Relaxed structures: P63/mmc Mg(0001) on Pmmn RuB2(100)

9 cells of Mg(0001) on 4 of RuB2(100), with [2-1-10] along [010]; the film is strained by −1.1% and −1.4% in the plane and +0.7% along its normal. The learned potential PET-MAD placed the film on the substrate, for up to three pairs of terminations. DFT then relaxed up to 6 Å on each side of the interface, with the rest of the substrate held and the rest of the film rigid, and the same atoms of each slab alone.

The interface (B64Mg45Ru32), relaxed in r2SCAN+rVV10:
141
Lattice="0 9.2898 0 -8.0754 -4.6449 0 0 0 35.84" pbc="T T F"
B -6.589 -0.839 6.738
B -2.551 -0.839 6.738
B -2.553 0.85 6.735
B -6.591 0.85 6.735
B -6.589 3.806 6.738
B -2.551 3.806 6.738
B -6.591 5.495 6.735
B -2.553 5.495 6.735
Ru -4.619 0.003 6.801
Ru -0.581 0.003 6.801
Ru -4.619 4.648 6.801
Ru -0.581 4.648 6.801
Ru -7.42 -2.319 7.99
B -5.455 -1.421 8.026
B -5.457 1.426 8.029
B -1.419 1.426 8.029
Ru -7.42 2.326 7.99
Ru -3.382 2.326 7.99
B -5.455 3.224 8.026
B -1.418 3.224 8.026
B -5.457 6.071 8.029
B -1.419 6.071 8.029
Ru -3.382 6.971 7.99
B -1.418 7.868 8.026
B -6.582 -3.736 9.481
B -6.581 -0.907 9.482
B -2.543 -0.907 9.482
Ru -4.627 0.003 9.546
Ru -0.589 0.003 9.546
B -6.582 0.909 9.481
B -2.544 0.909 9.481
B -6.581 3.738 9.482
B -2.543 3.738 9.482
Ru -4.627 4.648 9.546
Ru -0.589 4.648 9.546
B -2.544 5.554 9.481
Ru -7.458 -2.321 10.91
B -5.495 -1.407 10.92
B -5.497 1.41 10.922
B -1.46 1.41 10.922
Ru -7.458 2.324 10.91
Ru -3.42 2.324 10.91
B -5.495 3.237 10.92
B -1.458 3.237 10.92
B -5.497 6.055 10.922
B -1.46 6.054 10.922
Ru -3.42 6.969 10.91
B -1.458 7.882 10.92
B -2.573 3.732 12.348
B -2.571 5.56 12.348
B -6.609 -3.729 12.352
B -6.607 -0.912 12.358
B -2.572 -0.913 12.352
Ru -4.648 -0.001 12.391
Ru -0.61 -0.001 12.377
B -6.606 0.916 12.358
B -2.57 0.915 12.353
B -6.611 3.731 12.353
Ru -4.647 4.643 12.375
Ru -0.609 4.643 12.361
Ru -7.47 -2.319 13.749
Ru -3.437 2.318 13.737
Ru -3.436 6.966 13.738
B -5.514 -1.407 13.819
B -5.516 1.4 13.822
B -1.476 1.409 13.802
Ru -7.472 2.314 13.753
B -5.513 3.221 13.785
B -1.472 3.225 13.781
B -5.513 6.063 13.788
B -1.472 6.056 13.788
B -1.476 7.876 13.798
B -6.633 -3.742 15.226
B -2.588 -0.913 15.232
B -2.59 0.91 15.238
B -6.633 3.736 15.223
B -2.59 3.736 15.213
Ru -4.668 4.643 15.245
Ru -0.634 4.639 15.215
B -2.587 5.551 15.22
B -6.62 -0.918 15.278
Ru -4.68 -0.003 15.3
Ru -0.628 -0.002 15.252
B -6.621 0.909 15.281
B -5.51 3.174 16.535
B -5.512 6.112 16.536
Ru -7.513 -2.366 16.592
Ru -7.499 2.363 16.601
Ru -3.478 2.352 16.568
B -1.49 3.202 16.602
B -1.492 6.073 16.621
Ru -3.485 6.948 16.563
B -1.48 7.847 16.65
B -1.486 1.429 16.657
B -5.542 -1.405 16.772
B -5.539 1.405 16.768
Mg -3.208 -0.004 17.782
Mg -8.014 -0.009 17.901
Mg -3.399 4.657 17.975
Mg -8.013 4.644 18.116
Mg -5.728 -2.784 18.882
Mg -1.753 2.353 18.877
Mg -5.683 2.83 18.887
Mg -1.728 6.935 18.875
Mg -5.571 0.022 19.168
Mg -0.597 4.669 21.027
Mg -3.22 0.032 21.101
Mg -3.325 3.128 21.32
Mg -5.979 4.673 21.297
Mg -3.338 6.226 21.311
Mg -0.543 1.577 21.409
Mg -0.537 7.779 21.387
Mg -5.999 -1.523 21.555
Mg -5.995 1.579 21.557
Mg -7.789 -1.526 23.926
Mg -5.097 0.022 23.926
Mg -7.789 1.57 23.926
Mg -2.405 1.57 23.926
Mg -5.097 3.119 23.926
Mg -7.789 4.667 23.926
Mg -2.405 4.667 23.926
Mg -5.097 6.215 23.926
Mg -2.405 7.764 23.926
Mg -5.996 -1.528 26.536
Mg -3.304 0.021 26.536
Mg -5.996 1.569 26.536
Mg -0.612 1.569 26.536
Mg -3.304 3.117 26.536
Mg -5.996 4.666 26.536
Mg -0.612 4.666 26.536
Mg -3.304 6.214 26.536
Mg -0.612 7.762 26.536
Mg -7.788 -1.528 29.169
Mg -5.096 0.021 29.169
Mg -7.788 1.569 29.169
Mg -2.404 1.569 29.169
Mg -5.096 3.117 29.169
Mg -7.788 4.666 29.169
Mg -2.404 4.665 29.169
Mg -5.096 6.214 29.169
Mg -2.404 7.762 29.169

The strained slab of P63/mmc Mg(0001) alone (Mg45), relaxed in r2SCAN+rVV10:
45
Lattice="0 9.2898 0 -8.0754 -4.6449 0 0 0 24" pbc="T T F"
Mg -7.74 -1.496 6.763
Mg -5.051 0.053 6.764
Mg -7.743 1.601 6.762
Mg -2.357 1.601 6.764
Mg -5.05 3.148 6.76
Mg -7.742 4.698 6.762
Mg -2.359 4.698 6.763
Mg -5.049 6.247 6.765
Mg -2.359 7.794 6.759
Mg -5.954 -1.492 9.397
Mg -3.261 0.056 9.393
Mg -5.953 1.603 9.393
Mg -0.568 1.603 9.395
Mg -3.262 3.151 9.395
Mg -5.953 4.697 9.392
Mg -0.57 4.699 9.394
Mg -3.262 6.248 9.393
Mg -0.573 7.796 9.393
Mg -7.744 -1.496 11.997
Mg -5.052 0.052 11.997
Mg -7.744 1.601 11.997
Mg -2.36 1.601 11.997
Mg -5.052 3.149 11.997
Mg -7.744 4.697 11.997
Mg -2.36 4.697 11.997
Mg -5.052 6.246 11.997
Mg -2.36 7.794 11.997
Mg -5.95 -1.497 14.608
Mg -3.259 0.051 14.608
Mg -5.95 1.599 14.608
Mg -0.567 1.599 14.608
Mg -3.259 3.148 14.608
Mg -5.95 4.696 14.608
Mg -0.567 4.696 14.608
Mg -3.259 6.244 14.608
Mg -0.567 7.793 14.608
Mg -7.742 -1.497 17.241
Mg -5.051 0.051 17.241
Mg -7.742 1.599 17.241
Mg -2.359 1.599 17.241
Mg -5.051 3.148 17.241
Mg -7.742 4.696 17.241
Mg -2.359 4.696 17.241
Mg -5.051 6.244 17.241
Mg -2.359 7.793 17.241
